Relaxed point defects in MnFeNb4O12 (P21212)

Each is one defect in a periodic cell, named by the atoms that it adds and removes. Nearby atoms may have rearranged, and its site needn't be the most stable one. Unless it was free, the lattice is the bulk crystal's, which may come from another functional.

One Fe vacancy (Fe7Mn8Nb32O96, net moment 6 μB), relaxed in r2SCAN+U:
143
Lattice="0.0192 0 11.5426 -10.0983 0 17.297 0.0383 -14.3933 23.0851" pbc="T T T"
O -0.922 -1.416 4.91
O -0.771 -1.164 7.914
Fe -2.539 -0.01 8.188
Nb 0.012 -2.322 9.054
O -1.673 -3.531 9.349
O -3.434 -1.4 9.47
O -0.913 -1.406 10.677
Nb -2.539 -2.311 11.119
Nb -0.014 -4.893 11.932
O -1.684 -3.658 12.223
O -3.301 -1.165 12.285
O -0.957 -5.734 13.471
O -5.835 -1.165 13.649
O -4.197 -3.676 13.662
O -0.768 -1.161 13.685
Nb -2.505 -4.87 14
Fe -7.584 -0.002 13.952
Fe -2.528 -0.012 13.957
Nb -5.057 -2.33 14.779
Nb 0.021 -2.323 14.818
O -1.659 -3.524 15.12
O -3.425 -1.404 15.251
O -5.96 -1.435 16.425
O -0.794 -5.94 16.562
O -4.173 -3.543 16.558
Mn -2.427 -7.186 16.805
Nb -7.586 -2.344 16.898
Nb -2.523 -2.328 16.899
Nb -5.035 -4.883 17.665
Nb 0.014 -4.861 17.684
Mn -5.046 0 17.731
O -6.677 -3.703 17.976
O -1.668 -3.667 18.038
O -3.417 -5.776 18.119
O -8.331 -1.181 18.058
O -3.287 -1.176 18.055
O -1.584 -8.593 18.19
O -0.899 -5.781 19.337
O -4.182 -3.681 19.435
O -5.822 -1.158 19.42
O -0.844 -10.704 19.523
Fe -7.574 -0.002 19.725
Nb -2.49 -9.496 19.799
Nb -2.504 -4.869 19.77
Nb -5.054 -2.332 20.545
Nb 0.031 -12.055 20.618
Fe -5.047 -7.183 20.617
O -3.367 -6.081 20.859
O -6.692 -3.507 20.869
O -1.722 -8.355 20.958
O -8.464 -1.387 21.019
O -4.296 -8.325 22.241
O -5.742 -6.059 22.241
O -0.725 -6.022 22.249
O -5.945 -1.422 22.2
O -9.236 -3.48 22.336
O -4.176 -3.531 22.327
O -0.813 -10.884 22.401
Mn -2.486 -7.195 22.63
Nb -7.567 -2.331 22.663
Nb -5.033 -4.87 23.432
Mn 0.029 -14.385 23.548
O -3.39 -10.672 23.771
O -6.694 -3.712 23.766
O -8.319 -1.172 23.822
O -1.572 -8.608 23.936
O -8.474 -5.779 23.934
O -3.423 -5.771 23.888
O -4.144 -8.518 25.128
O -5.911 -5.856 25.122
O -0.817 -10.71 25.274
O -9.213 -3.67 25.256
Nb -7.575 -4.89 25.547
Nb -2.457 -9.498 25.582
Nb 0.044 -12.057 26.382
Fe -5.009 -7.194 26.391
O -6.687 -8.294 26.638
O -3.363 -6.091 26.622
O -6.692 -3.535 26.638
O -3.363 -10.871 26.67
O -8.338 -6.013 26.726
O -1.803 -8.46 26.817
O -8.453 -1.394 26.793
O -1.576 -12.98 26.85
O -4.105 -12.954 27.995
O -4.311 -8.315 28.022
O -5.753 -6.052 28.002
O -5.874 -10.848 28.133
O -9.236 -3.497 28.124
O -0.816 -10.894 28.157
Mn -7.552 -7.194 28.396
Nb -2.482 -12.058 28.466
Nb -5.01 -9.504 29.219
Mn 0.038 -14.385 29.32
O -3.347 -10.659 29.561
O -1.754 -13.219 29.657
O -6.62 -8.604 29.677
O -8.471 -5.771 29.681
O -9.107 -8.65 30.811
O -4.131 -8.519 30.907
O -5.899 -5.857 30.884
O -4.227 -13.202 30.965
O -5.861 -10.701 31.002
O -9.227 -3.672 31.002
Nb -7.557 -9.506 31.331
Nb -7.586 -4.885 31.331
Nb -4.999 -12.049 32.113
O -3.344 -10.843 32.441
O -6.67 -8.28 32.408
O -8.392 -10.854 32.455
O -6.617 -12.964 32.612
O -1.568 -12.973 32.62
O -8.235 -5.918 32.572
O -4.088 -12.941 33.762
O -5.878 -10.835 33.907
O -9.254 -8.435 33.887
Mn -7.616 -7.196 34.106
Nb -7.525 -12.057 34.233
Nb -2.463 -12.044 34.247
Mn -5.017 -14.378 35.043
Nb -10.06 -9.521 35.003
Nb -5.009 -9.488 34.995
O -6.789 -13.215 35.419
O -1.742 -13.213 35.433
O -8.375 -10.7 35.371
O -6.63 -8.597 35.447
O -4.218 -13.211 36.735
O -9.15 -8.58 36.675
O -5.863 -10.693 36.776
Nb -7.535 -9.512 37.098
Nb -4.98 -12.048 37.877
Fe -10.058 -7.208 37.954
O -8.377 -10.842 38.221
O -6.604 -12.966 38.37
O -9.134 -12.967 39.54
O -9.274 -8.376 39.594
Nb -7.507 -12.078 39.997
Nb -10.024 -9.494 40.802
O -8.354 -10.724 41.101
O -6.777 -13.232 41.191
O -9.273 -13.206 42.528
O -9.127 -12.956 45.321
O -9.266 -13.2 48.301

One O vacancy (Fe8Mn8Nb32O95), relaxed in r2SCAN+U:
143
Lattice="0.0192 0 11.5426 -10.0983 0 17.297 0.0383 -14.3933 23.0851" pbc="T T T"
O -0.918 -1.399 4.897
O -0.776 -1.15 7.898
Fe -2.533 -0.001 8.192
Nb -0.001 -2.313 9.033
O -1.663 -3.508 9.347
O -3.43 -1.382 9.478
O -0.91 -1.402 10.667
Nb -2.537 -2.311 11.12
Nb -0.006 -4.854 11.902
O -1.661 -3.665 12.222
O -3.292 -1.16 12.285
O -0.905 -5.766 13.529
O -4.186 -3.652 13.677
O -0.77 -1.152 13.668
O -5.83 -1.145 13.656
Nb -2.532 -4.847 14.005
Fe -2.534 -0.006 13.959
Nb -5.054 -2.308 14.79
Nb 0.012 -2.308 14.805
Fe -0.021 -7.14 14.903
O -1.652 -3.506 15.112
O -3.42 -1.38 15.25
O -5.964 -1.404 16.428
O -0.758 -5.995 16.539
O -4.184 -3.492 16.571
Mn -2.512 -7.178 16.862
Nb -7.589 -2.309 16.883
Nb -2.52 -2.312 16.899
Nb -5.054 -4.849 17.677
Nb 0.011 -4.849 17.703
O -6.722 -3.668 17.99
O -1.651 -3.655 18.009
O -8.345 -1.162 18.05
O -3.434 -5.754 18.149
O -3.277 -1.16 18.061
O -1.585 -8.597 18.17
O -0.895 -5.77 19.323
O -5.824 -1.157 19.43
O -0.836 -10.703 19.495
O -4.184 -3.66 19.459
Nb -2.499 -9.5 19.805
Nb -2.52 -4.868 19.793
Nb 0.03 -12.048 20.609
Fe -5.062 -7.207 20.624
Nb -5.045 -2.314 20.568
O -3.3 -6.017 20.939
O -6.714 -3.513 20.876
O -1.702 -8.359 20.952
O -8.471 -1.376 21.011
O -5.8 -6.015 22.239
O -5.956 -1.401 22.2
O -4.267 -8.35 22.299
O -0.716 -6.013 22.257
O -9.239 -3.493 22.331
O -4.178 -3.498 22.337
O -0.784 -10.926 22.41
Mn -2.479 -7.198 22.629
Nb -7.58 -2.311 22.659
Nb -5.048 -4.871 23.43
Mn 0.026 -14.379 23.531
O -3.32 -10.658 23.801
O -6.698 -3.666 23.753
O -8.335 -1.157 23.822
O -8.478 -5.76 23.894
O -3.422 -5.758 23.902
O -1.486 -8.555 23.993
O -4.096 -8.563 25.111
O -5.939 -5.773 25.058
O -9.229 -3.658 25.217
O -0.824 -10.7 25.269
Nb -7.562 -4.861 25.535
Nb -2.47 -9.494 25.578
Nb 0.017 -12.071 26.372
Fe -5.008 -7.19 26.41
O -6.692 -3.508 26.642
O -3.333 -10.838 26.684
O -6.761 -8.343 26.686
O -1.657 -8.323 26.71
O -8.335 -6.001 26.693
O -3.277 -5.999 26.701
O -8.461 -1.384 26.781
O -1.585 -12.982 26.852
O -4.097 -12.949 27.997
O -5.754 -6.007 28.023
O -5.868 -10.868 28.127
O -4.235 -8.357 28.068
O -9.229 -3.494 28.098
O -0.825 -10.867 28.162
Mn -7.52 -7.167 28.391
Nb -2.484 -12.049 28.49
Nb -5.022 -9.498 29.231
Mn 0.037 -14.372 29.309
O -3.344 -10.691 29.579
O -1.743 -13.214 29.664
O -6.621 -8.589 29.676
O -8.482 -5.751 29.67
O -5.955 -5.768 30.834
O -4.115 -8.579 30.89
O -4.223 -13.208 30.98
O -5.88 -10.734 30.986
O -9.223 -3.648 30.98
Nb -7.547 -9.601 31.312
Nb -7.572 -4.853 31.311
Nb -4.987 -12.055 32.136
O -6.85 -8.299 32.375
O -8.407 -6.016 32.432
O -8.463 -10.822 32.452
O -3.34 -10.845 32.46
O -1.568 -12.976 32.617
O -6.632 -12.948 32.603
O -4.084 -12.941 33.773
O -9.33 -8.361 33.811
O -5.876 -10.844 33.905
Mn -7.55 -7.2 34.12
Nb -7.526 -12.054 34.231
Nb -2.436 -12.046 34.252
Nb -10.06 -9.506 35.005
Nb -4.991 -9.503 35.013
Mn -5.011 -14.37 35.057
O -8.395 -10.682 35.328
O -6.796 -13.208 35.417
O -1.735 -13.221 35.444
O -6.614 -8.593 35.459
O -9.164 -8.573 36.649
O -4.214 -13.187 36.742
O -5.857 -10.694 36.787
Fe -7.554 -14.391 37.032
Nb -7.529 -9.51 37.106
Nb -4.984 -12.042 37.899
Fe -10.044 -7.2 37.962
O -8.395 -10.844 38.22
O -6.601 -12.971 38.357
O -9.12 -12.983 39.526
O -9.25 -8.316 39.678
Nb -7.502 -12.089 39.988
Mn -4.998 -14.385 40.834
Nb -9.988 -9.508 40.805
O -8.333 -10.716 41.093
O -6.773 -13.24 41.187
O -9.276 -13.198 42.517
Fe -7.54 -14.39 42.806
O -9.133 -12.948 45.305
O -9.262 -13.192 48.292
